Relaxed structures from a DFT study of N on O's site in amorphous In-Ga-Zn oxide (In:Ga:Zn = 4:2:3)

They can include metastable forms and reference structures, such as a clean host or a free molecule. Learned potentials proposed many of the starting structures, and made any amorphous part.

A periodic cell (Ga16In32NO95Zn24, charge -1), relaxed in HSE06:
168
Lattice="12.9624 0 0 0 12.9624 0 0 0 12.9624" pbc="T T T"
Ga 0.834 9.046 0.025
In 1.125 5.628 0.287
O 2.376 10.038 0.278
Zn 4.616 4.222 0.526
Zn 2.652 1.632 0.645
Zn 1.56 11.811 0.619
O 9.558 12.3 0.646
Zn 5.01 11.765 0.78
O 12.656 11.996 0.755
Ga 9.611 1.121 0.999
In 6.312 1.7 1.019
O 9.712 5.136 0.988
O 12.89 4.093 1.199
O 7.599 7.612 1.238
O 3.117 12.713 1.195
O 4.055 7.354 1.316
O 12.507 9.076 1.283
Zn 5.931 6.689 1.431
In 9.718 7.34 1.373
In 7.47 9.657 1.364
In 11.03 10.761 1.35
O 11.267 1.689 1.462
O 6.249 3.645 1.539
Zn 3.484 9.201 1.745
O 1.061 1.803 1.75
O 5.238 10.091 1.849
Zn 11.237 4.815 2.012
O 9.567 9.428 2.089
O 5.572 0.115 2.199
O 8.222 1.271 2.236
O 1.166 6.383 2.157
O 3.745 4.379 2.426
In 12.647 0.285 2.533
O 11.196 6.786 2.735
In 3.09 6.39 2.92
Ga 0.357 3.188 2.965
In 0.083 7.964 3.009
Zn 7.315 12.65 3.037
O 2.207 8.749 3.147
O 7.507 10.751 3.208
O 11.204 11.908 3.151
In 3.384 12.704 3.2
Ga 6.21 4.152 3.288
O 6.046 5.975 3.253
O 11.766 4.064 3.723
Ga 3.38 3.197 3.806
O 1.313 12.144 3.802
Zn 9.04 9.718 4.028
In 5.662 10.209 4.047
O 12.882 1.693 4.119
Zn 8.614 1.956 4.052
O 7.788 3.726 4.103
O 1.685 3.858 4.11
O 3.167 1.422 4.305
O 12.613 9.481 4.41
Zn 1.766 10.219 4.377
O 3.83 11.109 4.396
O 5.104 3.24 4.529
Zn 11.192 5.865 4.466
Ga 6.633 7.105 4.563
O 8.24 7.994 4.558
O 5.213 8.266 4.581
O 7.37 0.536 4.835
O 2.917 6.331 4.953
O 12.91 6.692 5.019
In 11.721 11.306 5.059
Zn 11.541 2.6 5.196
In 1.287 0.614 5.473
O 9.687 10.855 5.513
In 5.777 1.612 5.637
O 9.711 2.239 5.594
In 1.246 5.212 5.617
O 9.862 5.654 5.793
O 6.297 11.004 5.887
In 8.185 4.345 5.992
In 3.593 8.025 5.953
Zn 8.015 11.889 5.978
O 6.92 6.122 6.149
O 1.858 9.251 6.184
O 12.351 12.95 6.154
In 12.888 8.374 6.283
Zn 4.189 11.391 6.392
O 12.537 3.79 6.542
In 8.879 7.431 6.561
O 4.838 0.332 6.905
O 2.355 12.133 6.857
O 1.91 1.902 6.989
O 6.967 2.708 7
O 12.334 10.312 7.025
O 10.919 7.891 7.065
Zn 10.966 4.683 7.239
O 4.368 9.564 7.182
O 1.869 4.753 7.53
O 4.313 6.746 7.515
Zn 6.427 9.839 7.536
In 9.008 1.864 7.604
N 8.319 9.247 7.563
In 10.293 9.943 7.607
O 9.228 3.944 7.741
Ga 0.89 3.187 7.788
O 8.01 12.893 7.845
Zn 3.184 0.758 7.908
In 1.239 10.769 7.922
Ga 6.267 6.413 7.969
Zn 11.822 12.902 8.013
O 0.314 7.678 8.298
Zn 6.013 12.769 8.437
O 10.753 1.476 8.537
O 8.164 6.485 8.487
O 5.717 4.745 8.694
In 3.55 5.2 8.686
O 10.525 11.624 8.737
Ga 6.424 3.056 8.803
Ga 11.511 7.323 8.848
O 6.112 8.049 8.843
O 11.024 5.524 8.987
In 4.137 8.576 9.042
O 5.741 11.003 9.124
Ga 8.897 12.107 9.289
O 0.256 12.199 9.256
O 5.643 1.51 9.359
O 0.353 2.61 9.412
Zn 8.977 4.97 9.413
In 8.232 8.459 9.535
O 2.263 9.691 9.476
O 10.431 8.688 9.614
O 8.041 2.734 9.711
O 3.159 0.413 9.802
O 3.306 3.554 9.853
O 3.113 6.875 10.029
Zn 11.432 2.22 10.103
In 1.173 7.83 10.201
In 1.225 0.891 10.334
O 8.271 10.724 10.335
Zn 11.972 5.177 10.671
O 12.211 7.152 10.72
O 9.054 0.142 10.86
In 4.677 1.009 11.13
In 6.233 10.271 11.054
Ga 8.085 1.666 11.183
Ga 2.243 3.85 11.237
O 4.377 9.075 11.196
In 3.029 10.775 11.194
O 0.76 4.918 11.337
O 8.537 5.17 11.284
O 7.277 8.394 11.337
In 12.366 11.71 11.305
O 12.21 0.896 11.39
Ga 11.142 8.734 11.375
O 12.955 9.563 11.387
O 11.145 3.607 11.569
O 1.51 12.107 11.631
O 4.723 11.86 11.816
O 1.617 2.263 12.013
Zn 7.413 6.609 11.956
O 10.66 10.613 11.983
Ga 8.947 11.523 12.002
O 6.612 1.06 12.057
In 3.887 7.04 12.082
O 1.689 7.528 12.336
Ga 9.531 4.17 12.43
O 10.077 7.791 12.434
O 3.044 4.963 12.578
O 5.638 5.95 12.571
O 8.932 2.392 12.696
O 7.282 10.978 12.802
O 4.361 2.192 12.918
In 12.58 2.376 12.908
